Relaxed crystal structures

CaMoC2 (P63/mmc), relaxed in r2SCAN:
{"group": "P6_3/mmc", "cell": {"a": 3.434, "c": 10.213}, "sites": [["Ca", "2a", 0, 0, 0], ["Mo", "2c", "1/3", "2/3", 0.25], ["C", "4f", "2/3", "1/3", 0.1724]]}

ScVC2 (R-3m), no spin, relaxed in r2SCAN:
{"group": "R-3m", "cell": {"a": 3.064, "c": 15.414}, "sites": [["Sc", "3a", 0, 0, 0], ["V", "3b", 0, 0, 0.5], ["C", "6c", 0, 0, 0.2406]]}

Sc2NbVC4 (Pmmn), relaxed in r2SCAN:
{"group": "Pmmn", "origin": 2, "cell": {"a": 3.239, "b": 9.932, "c": 5.593}, "sites": [["Sc", "4e", 0.25, 0.0042, 0.251], ["V", "2a", 0.25, 0.25, 0.6106], ["Nb", "2b", 0.25, 0.75, 0.9426], ["C", "4e", 0.25, 0.1237, 0.9044], ["C", "4e", 0.25, 0.6702, 0.5739]]}

ScTiC2 (P63/mmc), no spin, relaxed in r2SCAN:
{"group": "P6_3/mmc", "cell": {"a": 3.377, "c": 9.202}, "sites": [["Sc", "2a", 0, 0, 0], ["Ti", "2c", "1/3", "2/3", 0.25], ["C", "4f", "2/3", "1/3", 0.1593]]}

ScTiC2 (P63/mmc), relaxed in r2SCAN:
{"group": "P6_3/mmc", "cell": {"a": 3.377, "c": 9.202}, "sites": [["Sc", "2a", 0, 0, 0], ["Ti", "2c", "1/3", "2/3", 0.25], ["C", "4f", "2/3", "1/3", 0.1593]]}

Sc2TiC3 (P63/mmc), no spin, relaxed in r2SCAN:
{"group": "P6_3/mmc", "cell": {"a": 3.365, "c": 14.708}, "sites": [["C", "2a", 0, 0, 0], ["Sc", "4f", "1/3", "2/3", 0.084], ["C", "4f", "2/3", "1/3", 0.1946], ["Ti", "2b", 0, 0, 0.25]]}

Sc3Ti2C5 (R-3m), no spin, relaxed in r2SCAN:
{"group": "R-3m", "cell": {"a": 3.373, "c": 35.798}, "sites": [["Sc", "3a", 0, 0, 0], ["Sc", "6c", 0, 0, 0.1324], ["Ti", "6c", 0, 0, 0.3984], ["C", "6c", 0, 0, 0.2928], ["C", "6c", 0, 0, 0.247], ["C", "3b", 0, 0, 0.5]]}

Sc3Ti2C5 (R-3m), relaxed in r2SCAN:
{"group": "R-3m", "cell": {"a": 3.373, "c": 35.798}, "sites": [["Sc", "3a", 0, 0, 0], ["Sc", "6c", 0, 0, 0.1324], ["Ti", "6c", 0, 0, 0.3984], ["C", "6c", 0, 0, 0.2928], ["C", "6c", 0, 0, 0.247], ["C", "3b", 0, 0, 0.5]]}
